Relaxed structures from a DFT study of these cases:
- a 2-atom Ru cluster on bare monoclinic HfO2(-111)
- a single Ru adatom on bare monoclinic HfO2(-111)
- a 3-atom Ru cluster on bare monoclinic HfO2(-111)
- a 4-atom Ru cluster on bare monoclinic HfO2(-111)
- a 5-atom Ru cluster on bare monoclinic HfO2(-111)
- a 6-atom Ru cluster on bare monoclinic HfO2(-111)

They can include metastable forms and reference structures, such as a clean host or a free molecule. Learned potentials proposed many of the starting structures, and made any amorphous part.

A slab (Hf36O72Ru2, net moment 2 μB), relaxed in PBEsol with the first 36 atoms held:
110
Lattice="11.8704 0 0 -4.9449 11.0328 0 0 0 27.3" pbc="T T F"
O 7.924 3.174 2
O 2.319 6.852 2
O -3.286 10.529 2
O 10.59 0.416 2.448
O 4.985 4.093 2.448
O -0.62 7.771 2.448
O 4.385 0.5 2.553
O -1.22 4.177 2.553
O 5.045 7.855 2.553
O 8.164 0.628 2.949
Hf 9.442 2.306 2.904
O 2.559 4.306 2.949
Hf 3.837 5.984 2.904
O -3.046 7.983 2.949
Hf -1.768 9.662 2.904
O 1.771 1.988 3.136
O 8.036 5.665 3.136
O 2.431 9.343 3.136
Hf 3.79 2.556 3.16
Hf -1.815 6.234 3.16
Hf 4.451 9.911 3.16
Hf 6.25 0.095 3.445
Hf 0.579 0.316 3.425
Hf 0.645 3.772 3.445
Hf 6.844 3.994 3.425
Hf 6.91 7.45 3.445
Hf 1.239 7.671 3.425
O 5.826 2.098 3.943
O 0.221 5.776 3.943
O 6.486 9.454 3.943
O -0.571 2.208 4.154
O 5.695 5.886 4.154
O 0.09 9.564 4.154
O 8.513 3.06 4.492
O 2.908 6.738 4.492
O -2.697 10.416 4.492
O 3.739 2.89 5.132
O -1.869 6.576 5.131
O 4.39 10.255 5.122
O 6.637 0.187 5.495
O 1.034 3.855 5.494
O 7.291 7.518 5.499
O 0.227 0.274 5.727
O 6.499 3.947 5.727
O 0.888 7.614 5.732
Hf 5.488 2.015 6.025
Hf -0.123 5.697 6.024
Hf 6.143 9.383 6.047
O 4.213 0.431 6.191
O -1.396 4.108 6.175
O 4.877 7.774 6.216
Hf -0.288 2.245 6.275
Hf 5.982 5.92 6.281
Hf 0.384 9.604 6.271
Hf 8.534 3.55 6.493
Hf 2.927 7.21 6.492
Hf -2.681 10.874 6.49
O 9.647 1.691 6.601
O 4.026 5.345 6.554
O -1.547 9.028 6.591
Hf 8.385 0.08 6.75
Hf 2.774 3.76 6.733
Hf -2.838 7.449 6.744
O 1.765 1.831 7.044
O 2.413 9.19 7.044
O 8.015 5.528 7.074
O -3.963 9.278 7.227
O 7.226 1.938 7.275
O 1.606 5.574 7.281
O 4.533 2.901 7.644
O -1.084 6.541 7.644
O 5.12 10.229 7.606
O -0.216 2.793 8.283
O 5.95 6.289 8.32
O 0.421 10.12 8.274
O 8.837 3.602 8.618
O 3.196 7.214 8.598
O -2.341 10.975 8.635
O 2.439 3.663 8.838
O -3.161 7.357 8.832
O 8.011 0.015 8.855
O 0.116 0.129 9.274
Hf 1.505 1.757 9.273
Hf 7.606 2.039 9.323
Hf 1.983 5.657 9.327
Hf 2.042 9.122 9.323
Hf 7.682 5.499 9.361
Hf -3.503 9.365 9.373
O 6.292 8.774 9.518
Hf 4.492 3.236 9.612
Hf -1.131 6.883 9.61
O 0.879 7.434 9.62
Hf 5.036 10.555 9.645
O 6.51 3.835 9.738
O 5.71 1.502 9.84
Hf -1.211 3.437 9.853
O 0.119 5.09 9.936
Hf 4.977 7.116 9.861
Hf -0.503 10.838 9.877
O -1.573 8.914 10.113
O 9.42 1.669 10.231
O 3.855 5.284 10.245
O 3.309 1.729 10.334
O -2.333 5.348 10.328
O 3.877 8.965 10.303
O 0.253 2.34 10.805
O 6.644 6.48 10.82
O 1.009 9.955 10.771
Ru 0.161 0.163 11.26
Ru 6.902 8.835 11.414

A slab (Hf36O72Ru2, net moment 2 μB), relaxed in rev-vdW-DF2 with the first 36 atoms held:
110
Lattice="11.8704 0 0 -4.9449 11.0328 0 0 0 27.3" pbc="T T F"
O 7.924 3.174 2
O 2.319 6.852 2
O -3.286 10.529 2
O 10.59 0.416 2.448
O 4.985 4.093 2.448
O -0.62 7.771 2.448
O 4.385 0.5 2.553
O -1.22 4.177 2.553
O 5.045 7.855 2.553
O 8.164 0.628 2.949
Hf 9.442 2.306 2.904
O 2.559 4.306 2.949
Hf 3.837 5.984 2.904
O -3.046 7.983 2.949
Hf -1.768 9.662 2.904
O 1.771 1.988 3.136
O 8.036 5.665 3.136
O 2.431 9.343 3.136
Hf 3.79 2.556 3.16
Hf -1.815 6.234 3.16
Hf 4.451 9.911 3.16
Hf 6.25 0.095 3.445
Hf 0.579 0.316 3.425
Hf 0.645 3.772 3.445
Hf 6.844 3.994 3.425
Hf 6.91 7.45 3.445
Hf 1.239 7.671 3.425
O 5.826 2.098 3.943
O 0.221 5.776 3.943
O 6.486 9.454 3.943
O -0.571 2.208 4.154
O 5.695 5.886 4.154
O 0.09 9.564 4.154
O 8.513 3.06 4.492
O 2.908 6.738 4.492
O -2.697 10.416 4.492
O 3.735 2.891 5.146
O -1.872 6.58 5.146
O 4.387 10.257 5.138
O 6.641 0.188 5.51
O 1.039 3.857 5.508
O 7.297 7.521 5.513
O 0.224 0.272 5.748
O 6.495 3.944 5.747
O 0.885 7.614 5.754
Hf 5.489 2.018 6.047
Hf -0.124 5.701 6.045
Hf 6.143 9.386 6.069
O 4.21 0.43 6.214
O -1.398 4.107 6.191
O 4.874 7.774 6.233
Hf -0.287 2.246 6.299
Hf 5.982 5.921 6.304
Hf 0.383 9.606 6.296
Hf 8.532 3.545 6.514
Hf 2.925 7.206 6.514
Hf -2.684 10.868 6.513
O 9.646 1.685 6.622
O 4.025 5.34 6.572
O -1.55 9.023 6.615
Hf 8.385 0.07 6.778
Hf 2.773 3.752 6.76
Hf -2.842 7.44 6.775
O 1.765 1.828 7.075
O 8.016 5.525 7.098
O 2.413 9.188 7.075
O 7.219 1.931 7.313
O 1.599 5.571 7.319
O -3.974 9.273 7.273
O 4.536 2.891 7.687
O -1.083 6.53 7.689
O 5.127 10.218 7.653
O -0.225 2.786 8.325
O 0.412 10.109 8.32
O 5.946 6.284 8.36
O 3.205 7.211 8.634
O 8.839 3.599 8.652
O -2.342 10.971 8.677
O 8.011 0.008 8.9
O 2.439 3.659 8.88
O -3.166 7.352 8.881
Hf 1.499 1.759 9.327
O 0.114 0.131 9.352
Hf 7.602 2.033 9.373
Hf 7.68 5.492 9.416
Hf 1.981 5.653 9.378
Hf 2.043 9.122 9.38
Hf -3.51 9.358 9.432
O 6.291 8.767 9.61
Hf 4.487 3.23 9.67
Hf -1.134 6.878 9.668
O 0.878 7.434 9.672
Hf 5.033 10.553 9.709
O 6.506 3.827 9.793
O 5.705 1.49 9.888
Hf -1.216 3.435 9.914
Hf 4.974 7.105 9.922
Hf -0.51 10.831 9.941
O 0.117 5.086 9.991
O -1.578 8.909 10.186
O 9.413 1.664 10.302
O 3.845 5.279 10.321
O 3.299 1.724 10.409
O -2.34 5.339 10.404
O 3.873 8.958 10.382
O 1.014 9.953 10.84
O 0.264 2.358 10.868
O 6.638 6.447 10.884
Ru 0.164 0.161 11.36
Ru 6.93 8.835 11.524

A slab (Hf36O72Ru3, net moment 2 μB), relaxed in r2SCAN+rVV10 with the first 36 atoms held:
111
Lattice="11.8704 0 0 -4.9449 11.0328 0 0 0 27.3" pbc="T T F"
O 7.924 3.174 2
O 2.319 6.852 2
O -3.286 10.529 2
O 10.59 0.416 2.448
O 4.985 4.093 2.448
O -0.62 7.771 2.448
O 4.385 0.5 2.553
O -1.22 4.177 2.553
O 5.045 7.855 2.553
O 8.164 0.628 2.949
Hf 9.442 2.306 2.904
O 2.559 4.306 2.949
Hf 3.837 5.984 2.904
O -3.046 7.983 2.949
Hf -1.768 9.662 2.904
O 1.771 1.988 3.136
O 8.036 5.665 3.136
O 2.431 9.343 3.136
Hf 3.79 2.556 3.16
Hf -1.815 6.234 3.16
Hf 4.451 9.911 3.16
Hf 6.25 0.095 3.445
Hf 0.579 0.316 3.425
Hf 0.645 3.772 3.445
Hf 6.844 3.994 3.425
Hf 6.91 7.45 3.445
Hf 1.239 7.671 3.425
O 5.826 2.098 3.943
O 0.221 5.776 3.943
O 6.486 9.454 3.943
O -0.571 2.208 4.154
O 5.695 5.886 4.154
O 0.09 9.564 4.154
O 8.513 3.06 4.492
O 2.908 6.738 4.492
O -2.697 10.416 4.492
O 3.742 2.892 5.132
O -1.871 6.577 5.134
O 4.392 10.256 5.124
O 6.639 0.189 5.497
O 1.034 3.857 5.495
O 7.293 7.512 5.503
O 0.223 0.273 5.733
O 6.504 3.948 5.728
O 0.885 7.617 5.734
Hf 5.49 2.021 6.032
Hf -0.126 5.704 6.03
Hf 6.151 9.385 6.053
O 4.217 0.435 6.197
O -1.395 4.109 6.174
O 4.883 7.773 6.231
Hf -0.288 2.245 6.28
Hf 5.977 5.915 6.279
Hf 0.38 9.607 6.276
Hf 8.542 3.547 6.492
O 4.019 5.35 6.54
Hf 2.926 7.215 6.486
Hf -2.678 10.873 6.496
O 9.648 1.689 6.61
O -1.547 9.028 6.586
Hf 8.38 0.074 6.747
Hf 2.772 3.763 6.729
Hf -2.838 7.454 6.752
O 1.773 1.836 7.033
O 2.416 9.194 7.041
O 8.021 5.524 7.089
O -3.965 9.28 7.235
O 7.228 1.941 7.285
O 1.601 5.583 7.282
O 4.545 2.92 7.646
O 5.112 10.216 7.61
O -1.084 6.542 7.656
O -0.203 2.825 8.281
O 5.936 6.228 8.326
O 0.426 10.12 8.28
O 8.84 3.602 8.628
O 3.19 7.216 8.59
O -2.335 10.974 8.631
O 2.448 3.676 8.833
O -3.168 7.364 8.835
O 8.031 0.012 8.86
O 0.11 0.168 9.22
Hf 1.505 1.759 9.258
Hf 7.618 2.032 9.335
Hf 7.7 5.495 9.347
Hf 1.972 5.657 9.332
Hf 2.037 9.144 9.34
Hf -3.542 9.384 9.407
O 6.271 8.749 9.508
Hf 4.504 3.249 9.616
Hf -1.134 6.901 9.622
O 0.882 7.445 9.623
Hf 5.076 10.55 9.631
O 5.718 1.504 9.81
O 6.532 3.844 9.784
Hf 4.942 7.119 9.813
Hf -1.204 3.445 9.859
Hf -0.519 10.852 9.88
O 0.118 5.094 9.95
O -1.563 8.922 10.097
O 9.457 1.644 10.222
O 3.324 1.747 10.321
O 3.85 5.3 10.252
O -2.338 5.353 10.335
O 3.893 8.97 10.306
O 0.253 2.345 10.812
O 6.639 6.545 10.834
O 1.008 9.979 10.78
Ru 0.358 0.269 11.306
Ru 7.026 8.555 11.461
Ru -3.481 9.857 12.697

A slab (Hf36O72Ru3, net moment 2 μB), relaxed in r2SCAN+rVV10 with the first 36 atoms held:
111
Lattice="11.8704 0 0 -4.9449 11.0328 0 0 0 27.3" pbc="T T F"
O 7.924 3.174 2
O 2.319 6.852 2
O -3.286 10.529 2
O 10.59 0.416 2.448
O 4.985 4.093 2.448
O -0.62 7.771 2.448
O 4.385 0.5 2.553
O -1.22 4.177 2.553
O 5.045 7.855 2.553
O 8.164 0.628 2.949
Hf 9.442 2.306 2.904
O 2.559 4.306 2.949
Hf 3.837 5.984 2.904
O -3.046 7.983 2.949
Hf -1.768 9.662 2.904
O 1.771 1.988 3.136
O 8.036 5.665 3.136
O 2.431 9.343 3.136
Hf 3.79 2.556 3.16
Hf -1.815 6.234 3.16
Hf 4.451 9.911 3.16
Hf 6.25 0.095 3.445
Hf 0.579 0.316 3.425
Hf 0.645 3.772 3.445
Hf 6.844 3.994 3.425
Hf 6.91 7.45 3.445
Hf 1.239 7.671 3.425
O 5.826 2.098 3.943
O 0.221 5.776 3.943
O 6.486 9.454 3.943
O -0.571 2.208 4.154
O 5.695 5.886 4.154
O 0.09 9.564 4.154
O 8.513 3.06 4.492
O 2.908 6.738 4.492
O -2.697 10.416 4.492
O 3.736 2.901 5.129
O -1.875 6.577 5.125
O 4.4 10.242 5.133
O 6.64 0.175 5.495
O 1.028 3.835 5.501
O 7.3 7.544 5.498
O 0.235 0.266 5.728
O 6.492 3.942 5.734
O 0.885 7.632 5.731
Hf 5.485 2.023 6.025
Hf 6.151 9.372 6.034
Hf -0.112 5.707 6.053
O 4.209 0.432 6.176
O -1.379 4.097 6.236
O 4.876 7.79 6.201
Hf -0.287 2.234 6.279
Hf 5.986 5.93 6.282
Hf 0.37 9.599 6.279
O 9.626 1.669 6.534
Hf 8.534 3.54 6.487
Hf 2.926 7.197 6.499
Hf -2.672 10.902 6.491
O 4.058 5.351 6.591
O -1.564 9.044 6.604
Hf 8.381 0.085 6.725
Hf 2.766 3.777 6.742
Hf -2.829 7.43 6.75
O 8.022 5.517 7.049
O 2.43 9.189 7.048
O 1.755 1.844 7.079
O 1.641 5.61 7.231
O 7.212 1.906 7.277
O -3.985 9.29 7.292
O 4.521 2.86 7.636
O -1.138 6.553 7.612
O 5.207 10.274 7.648
O -0.333 2.53 8.328
O 6.031 6.45 8.286
O 0.446 10.164 8.283
O 8.812 3.531 8.584
O -2.382 10.953 8.623
O 3.252 7.307 8.652
O 2.429 3.666 8.818
O 3.108 11.031 8.829
O -3.177 7.364 8.87
Hf 7.594 1.98 9.327
Hf 7.63 5.466 9.349
O 0.777 7.533 9.313
Hf 2.163 9.133 9.269
Hf -3.597 9.382 9.343
Hf 1.425 1.819 9.355
Hf 2.096 5.665 9.414
O -0.001 5.067 9.489
Hf 4.489 3.201 9.596
O 6.505 3.758 9.621
Hf -1.203 6.844 9.637
Hf 5.167 10.603 9.618
O 0.266 0.16 9.798
Hf -1.31 3.441 9.818
O 6.37 8.852 9.816
Hf -0.565 10.828 9.845
O 5.729 1.416 9.915
Hf 5.068 7.169 9.894
O 4.096 5.188 10.008
O -1.75 9.011 10.238
O 9.463 1.613 10.254
O 3.269 1.666 10.33
O 9.488 5.277 10.32
O 3.97 9.115 10.334
O 0.388 2.886 10.833
O 6.601 6.296 10.79
O 0.921 9.803 10.83
Ru 0.806 7.783 11.338
Ru 0.797 4.964 11.433
Ru 2.313 6.414 12.3

A slab (Hf36O72Ru3, net moment 6 μB), relaxed in r2SCAN+rVV10 with the first 36 atoms held:
111
Lattice="11.8704 0 0 -4.9449 11.0328 0 0 0 27.3" pbc="T T F"
O 7.924 3.174 2
O 2.319 6.852 2
O -3.286 10.529 2
O 10.59 0.416 2.448
O 4.985 4.093 2.448
O -0.62 7.771 2.448
O 4.385 0.5 2.553
O -1.22 4.177 2.553
O 5.045 7.855 2.553
O 8.164 0.628 2.949
Hf 9.442 2.306 2.904
O 2.559 4.306 2.949
Hf 3.837 5.984 2.904
O -3.046 7.983 2.949
Hf -1.768 9.662 2.904
O 1.771 1.988 3.136
O 8.036 5.665 3.136
O 2.431 9.343 3.136
Hf 3.79 2.556 3.16
Hf -1.815 6.234 3.16
Hf 4.451 9.911 3.16
Hf 6.25 0.095 3.445
Hf 0.579 0.316 3.425
Hf 0.645 3.772 3.445
Hf 6.844 3.994 3.425
Hf 6.91 7.45 3.445
Hf 1.239 7.671 3.425
O 5.826 2.098 3.943
O 0.221 5.776 3.943
O 6.486 9.454 3.943
O -0.571 2.208 4.154
O 5.695 5.886 4.154
O 0.09 9.564 4.154
O 8.513 3.06 4.492
O 2.908 6.738 4.492
O -2.697 10.416 4.492
O 3.742 2.891 5.131
O -1.866 6.577 5.133
O 4.388 10.258 5.122
O 6.637 0.187 5.499
O 1.036 3.858 5.496
O 7.294 7.509 5.498
O 0.223 0.276 5.727
O 6.503 3.948 5.73
O 0.886 7.62 5.737
Hf 5.493 2.022 6.031
Hf -0.119 5.702 6.032
Hf 6.141 9.385 6.046
O 4.22 0.434 6.2
O -1.393 4.109 6.171
O 4.879 7.777 6.218
Hf -0.289 2.242 6.277
Hf 5.98 5.915 6.278
Hf 0.38 9.605 6.29
Hf 8.544 3.549 6.498
O 4.024 5.352 6.549
Hf 2.928 7.221 6.493
Hf -2.674 10.879 6.485
O 9.65 1.687 6.606
O -1.551 9.023 6.592
Hf 8.378 0.077 6.747
Hf 2.774 3.766 6.728
Hf -2.836 7.441 6.742
O 1.775 1.833 7.036
O 8.027 5.524 7.084
O 2.412 9.198 7.052
O -3.972 9.276 7.212
O 7.226 1.938 7.287
O 1.607 5.591 7.284
O 4.542 2.917 7.642
O 5.115 10.224 7.608
O -1.08 6.536 7.659
O -0.205 2.808 8.28
O 5.955 6.273 8.314
O 0.4 10.087 8.308
O 8.854 3.582 8.624
O 3.2 7.226 8.603
O -2.326 10.955 8.622
O 2.441 3.679 8.825
O -3.151 7.376 8.836
O 8.025 0.013 8.86
O 0.118 0.153 9.251
Hf 1.5 1.756 9.261
Hf 7.623 2.031 9.335
Hf 1.989 5.663 9.334
Hf -3.553 9.388 9.335
Hf 7.689 5.501 9.37
Hf 2.035 9.145 9.363
O 6.262 8.78 9.55
Hf 4.501 3.26 9.608
Hf -1.125 6.869 9.63
O 0.883 7.443 9.649
Hf 5.074 10.568 9.632
O 6.53 3.837 9.746
O 5.716 1.507 9.821
Hf 4.986 7.136 9.832
Hf -1.188 3.428 9.866
O 0.123 5.094 9.938
Hf -0.522 10.881 9.914
O 9.462 1.637 10.236
O 3.862 5.291 10.243
O -1.581 8.904 10.208
O 3.315 1.759 10.31
O -2.33 5.339 10.334
O 3.897 8.986 10.334
O 0.29 2.352 10.802
O 6.645 6.493 10.813
O 1.003 9.988 10.802
Ru 0.424 0.153 11.424
Ru 7.134 8.775 11.535
Ru -2.589 9.588 12.136

A slab (Hf36O72Ru3, net moment 6 μB), relaxed in r2SCAN+rVV10 with the first 36 atoms held:
111
Lattice="11.8704 0 0 -4.9449 11.0328 0 0 0 27.3" pbc="T T F"
O 7.924 3.174 2
O 2.319 6.852 2
O -3.286 10.529 2
O 10.59 0.416 2.448
O 4.985 4.093 2.448
O -0.62 7.771 2.448
O 4.385 0.5 2.553
O -1.22 4.177 2.553
O 5.045 7.855 2.553
O 8.164 0.628 2.949
Hf 9.442 2.306 2.904
O 2.559 4.306 2.949
Hf 3.837 5.984 2.904
O -3.046 7.983 2.949
Hf -1.768 9.662 2.904
O 1.771 1.988 3.136
O 8.036 5.665 3.136
O 2.431 9.343 3.136
Hf 3.79 2.556 3.16
Hf -1.815 6.234 3.16
Hf 4.451 9.911 3.16
Hf 6.25 0.095 3.445
Hf 0.579 0.316 3.425
Hf 0.645 3.772 3.445
Hf 6.844 3.994 3.425
Hf 6.91 7.45 3.445
Hf 1.239 7.671 3.425
O 5.826 2.098 3.943
O 0.221 5.776 3.943
O 6.486 9.454 3.943
O -0.571 2.208 4.154
O 5.695 5.886 4.154
O 0.09 9.564 4.154
O 8.513 3.06 4.492
O 2.908 6.738 4.492
O -2.697 10.416 4.492
O 3.736 2.903 5.135
O -1.874 6.58 5.12
O 4.402 10.248 5.132
O 6.64 0.18 5.495
O 1.031 3.836 5.502
O 7.297 7.544 5.496
O 0.239 0.271 5.729
O 6.49 3.94 5.734
O 0.884 7.628 5.73
Hf 5.481 2.026 6.032
Hf 6.151 9.376 6.033
Hf -0.114 5.705 6.05
O 4.211 0.432 6.17
O -1.383 4.097 6.222
O 4.876 7.79 6.196
Hf -0.284 2.236 6.279
Hf 5.985 5.926 6.276
Hf 0.372 9.599 6.276
O 9.63 1.67 6.545
Hf 8.535 3.538 6.488
Hf 2.927 7.197 6.49
Hf -2.667 10.908 6.498
O 4.058 5.349 6.59
O -1.559 9.043 6.607
Hf 8.379 0.087 6.728
Hf -2.832 7.434 6.739
Hf 2.765 3.773 6.755
O 8.021 5.516 7.041
O 2.433 9.189 7.033
O 1.763 1.848 7.086
O 1.641 5.603 7.236
O 7.209 1.906 7.283
O -3.982 9.298 7.284
O -1.156 6.541 7.598
O 5.203 10.267 7.646
O 4.519 2.863 7.658
O -0.315 2.572 8.318
O 6.029 6.441 8.279
O 0.459 10.178 8.279
O 8.807 3.539 8.593
O 3.26 7.292 8.631
O -2.356 10.949 8.63
O 2.436 3.695 8.846
O 3.105 11.026 8.83
O -3.182 7.369 8.85
Hf 7.588 1.978 9.332
Hf 7.653 5.459 9.335
O 0.765 7.522 9.252
Hf 2.166 9.111 9.253
Hf -3.587 9.387 9.334
Hf 1.431 1.823 9.372
Hf 2.071 5.715 9.399
O 0.013 5.091 9.51
Hf 4.475 3.223 9.624
O 6.489 3.767 9.614
Hf -1.196 6.881 9.611
Hf 5.165 10.598 9.615
O 0.266 0.159 9.759
Hf -1.291 3.45 9.819
O 6.383 8.857 9.823
Hf 5.097 7.165 9.882
Hf -0.525 10.79 9.865
O 5.732 1.418 9.95
O 4.028 5.25 10.111
O 9.466 1.613 10.243
O -1.744 8.992 10.224
O 3.276 1.677 10.339
O -2.368 5.297 10.303
O 3.978 9.087 10.315
O 0.379 2.838 10.827
O 6.621 6.292 10.776
O 0.955 9.692 10.801
Ru 0.966 7.53 11.427
Ru 0.69 5.037 11.539
Ru 1.696 6.289 13.266

A slab (Hf36O72Ru3, net moment 2 μB), relaxed in PBEsol with the first 36 atoms held:
111
Lattice="11.8704 0 0 -4.9449 11.0328 0 0 0 27.3" pbc="T T F"
O 7.924 3.174 2
O 2.319 6.852 2
O -3.286 10.529 2
O 10.59 0.416 2.448
O 4.985 4.093 2.448
O -0.62 7.771 2.448
O 4.385 0.5 2.553
O -1.22 4.177 2.553
O 5.045 7.855 2.553
O 8.164 0.628 2.949
Hf 9.442 2.306 2.904
O 2.559 4.306 2.949
Hf 3.837 5.984 2.904
O -3.046 7.983 2.949
Hf -1.768 9.662 2.904
O 1.771 1.988 3.136
O 8.036 5.665 3.136
O 2.431 9.343 3.136
Hf 3.79 2.556 3.16
Hf -1.815 6.234 3.16
Hf 4.451 9.911 3.16
Hf 6.25 0.095 3.445
Hf 0.579 0.316 3.425
Hf 0.645 3.772 3.445
Hf 6.844 3.994 3.425
Hf 6.91 7.45 3.445
Hf 1.239 7.671 3.425
O 5.826 2.098 3.943
O 0.221 5.776 3.943
O 6.486 9.454 3.943
O -0.571 2.208 4.154
O 5.695 5.886 4.154
O 0.09 9.564 4.154
O 8.513 3.06 4.492
O 2.908 6.738 4.492
O -2.697 10.416 4.492
O 3.733 2.894 5.13
O -1.876 6.575 5.124
O 4.399 10.241 5.133
O 6.638 0.177 5.494
O 1.025 3.834 5.501
O 7.297 7.545 5.496
O 0.238 0.267 5.724
O 6.492 3.939 5.731
O 0.885 7.629 5.727
Hf 5.482 2.018 6.02
Hf -0.116 5.702 6.047
Hf 6.146 9.368 6.027
O 4.206 0.428 6.175
O -1.384 4.093 6.232
O 4.873 7.787 6.199
Hf -0.287 2.236 6.278
Hf 5.988 5.931 6.278
Hf 0.373 9.6 6.276
O 9.626 1.67 6.536
Hf 8.527 3.536 6.486
Hf 2.92 7.192 6.497
Hf -2.677 10.898 6.489
O 4.06 5.351 6.586
O -1.565 9.045 6.604
Hf 8.38 0.087 6.73
Hf 2.769 3.78 6.743
Hf -2.83 7.432 6.751
O 8.016 5.516 7.047
O 2.427 9.188 7.042
O 1.749 1.842 7.086
O 1.643 5.604 7.225
O 7.211 1.901 7.277
O -3.985 9.29 7.287
O 4.522 2.861 7.632
O -1.148 6.546 7.604
O 5.204 10.272 7.642
O -0.337 2.536 8.328
O 6.028 6.451 8.283
O 0.448 10.168 8.282
O 8.8 3.535 8.586
O 3.256 7.303 8.649
O -2.385 10.956 8.624
O 2.432 3.664 8.815
O 3.106 11.026 8.83
O -3.183 7.365 8.864
Hf 1.427 1.814 9.339
Hf 7.591 1.977 9.326
Hf 7.627 5.46 9.34
O 0.769 7.524 9.261
Hf 2.162 9.12 9.258
Hf -3.599 9.384 9.336
Hf 2.097 5.667 9.407
O -0.002 5.061 9.469
Hf 4.485 3.196 9.592
O 6.498 3.752 9.622
Hf -1.205 6.854 9.626
Hf 5.162 10.598 9.611
O 0.262 0.164 9.794
Hf -1.32 3.442 9.817
O 6.37 8.856 9.825
Hf -0.567 10.816 9.842
O 5.729 1.407 9.93
Hf 5.069 7.166 9.892
O 4.089 5.189 10.01
O 9.461 1.614 10.248
O -1.76 9.008 10.224
O 3.269 1.661 10.319
O 9.491 5.282 10.302
O 3.972 9.106 10.324
O 0.398 2.908 10.832
O 6.598 6.287 10.783
O 0.898 9.75 10.83
Ru 0.867 7.744 11.295
Ru 0.765 4.937 11.393
Ru 2.236 6.336 12.357

A slab (Hf36O72Ru3, net moment 2 μB), relaxed in rev-vdW-DF2 with the first 36 atoms held:
111
Lattice="11.8704 0 0 -4.9449 11.0328 0 0 0 27.3" pbc="T T F"
O 7.924 3.174 2
O 2.319 6.852 2
O -3.286 10.529 2
O 10.59 0.416 2.448
O 4.985 4.093 2.448
O -0.62 7.771 2.448
O 4.385 0.5 2.553
O -1.22 4.177 2.553
O 5.045 7.855 2.553
O 8.164 0.628 2.949
Hf 9.442 2.306 2.904
O 2.559 4.306 2.949
Hf 3.837 5.984 2.904
O -3.046 7.983 2.949
Hf -1.768 9.662 2.904
O 1.771 1.988 3.136
O 8.036 5.665 3.136
O 2.431 9.343 3.136
Hf 3.79 2.556 3.16
Hf -1.815 6.234 3.16
Hf 4.451 9.911 3.16
Hf 6.25 0.095 3.445
Hf 0.579 0.316 3.425
Hf 0.645 3.772 3.445
Hf 6.844 3.994 3.425
Hf 6.91 7.45 3.445
Hf 1.239 7.671 3.425
O 5.826 2.098 3.943
O 0.221 5.776 3.943
O 6.486 9.454 3.943
O -0.571 2.208 4.154
O 5.695 5.886 4.154
O 0.09 9.564 4.154
O 8.513 3.06 4.492
O 2.908 6.738 4.492
O -2.697 10.416 4.492
O 3.73 2.898 5.145
O -1.879 6.577 5.139
O 4.395 10.241 5.147
O 6.643 0.179 5.507
O 1.031 3.837 5.515
O 7.301 7.546 5.51
O 0.233 0.264 5.744
O 0.882 7.627 5.748
O 6.488 3.938 5.752
Hf 5.481 2.022 6.041
Hf 6.147 9.372 6.049
Hf -0.117 5.704 6.069
O 4.204 0.427 6.193
O 4.87 7.787 6.222
Hf -0.286 2.236 6.302
O -1.386 4.093 6.251
Hf 5.988 5.932 6.306
Hf 0.373 9.601 6.3
Hf 8.525 3.531 6.508
Hf 2.918 7.187 6.52
Hf -2.678 10.893 6.51
O 9.625 1.665 6.554
O 4.057 5.346 6.611
O -1.564 9.039 6.627
Hf 8.379 0.079 6.758
Hf 2.764 3.77 6.775
Hf -2.831 7.423 6.779
O 1.75 1.838 7.111
O 8.017 5.513 7.075
O 2.426 9.184 7.073
O 7.204 1.897 7.316
O 1.633 5.599 7.27
O -3.992 9.285 7.325
O -1.143 6.536 7.65
O 4.523 2.849 7.678
O 5.208 10.265 7.686
O 6.021 6.442 8.328
O 0.439 10.162 8.324
O -0.34 2.53 8.368
O 8.811 3.53 8.622
O 3.257 7.3 8.689
O -2.381 10.952 8.661
O 2.426 3.66 8.863
O -3.183 7.358 8.907
O 3.106 11.022 8.872
O 0.768 7.519 9.325
Hf 2.157 9.118 9.31
Hf 1.426 1.807 9.396
Hf 7.588 1.973 9.378
Hf 7.63 5.46 9.397
Hf -3.603 9.378 9.387
Hf 2.084 5.667 9.464
O 0.002 5.057 9.55
Hf 4.479 3.193 9.652
O 6.496 3.751 9.673
Hf -1.205 6.855 9.686
Hf 5.157 10.593 9.671
O 0.259 0.157 9.856
Hf -1.321 3.434 9.878
O 6.366 8.844 9.874
Hf -0.568 10.809 9.907
O 5.729 1.4 9.992
Hf 5.064 7.157 9.957
O 4.078 5.188 10.085
O 9.452 1.609 10.323
O -1.766 8.999 10.296
O 3.262 1.654 10.397
O 9.488 5.277 10.379
O 3.963 9.102 10.399
O 0.395 2.876 10.9
O 6.606 6.284 10.853
O 0.907 9.746 10.892
Ru 0.898 7.722 11.395
Ru 0.791 4.911 11.5
Ru 2.248 6.312 12.509
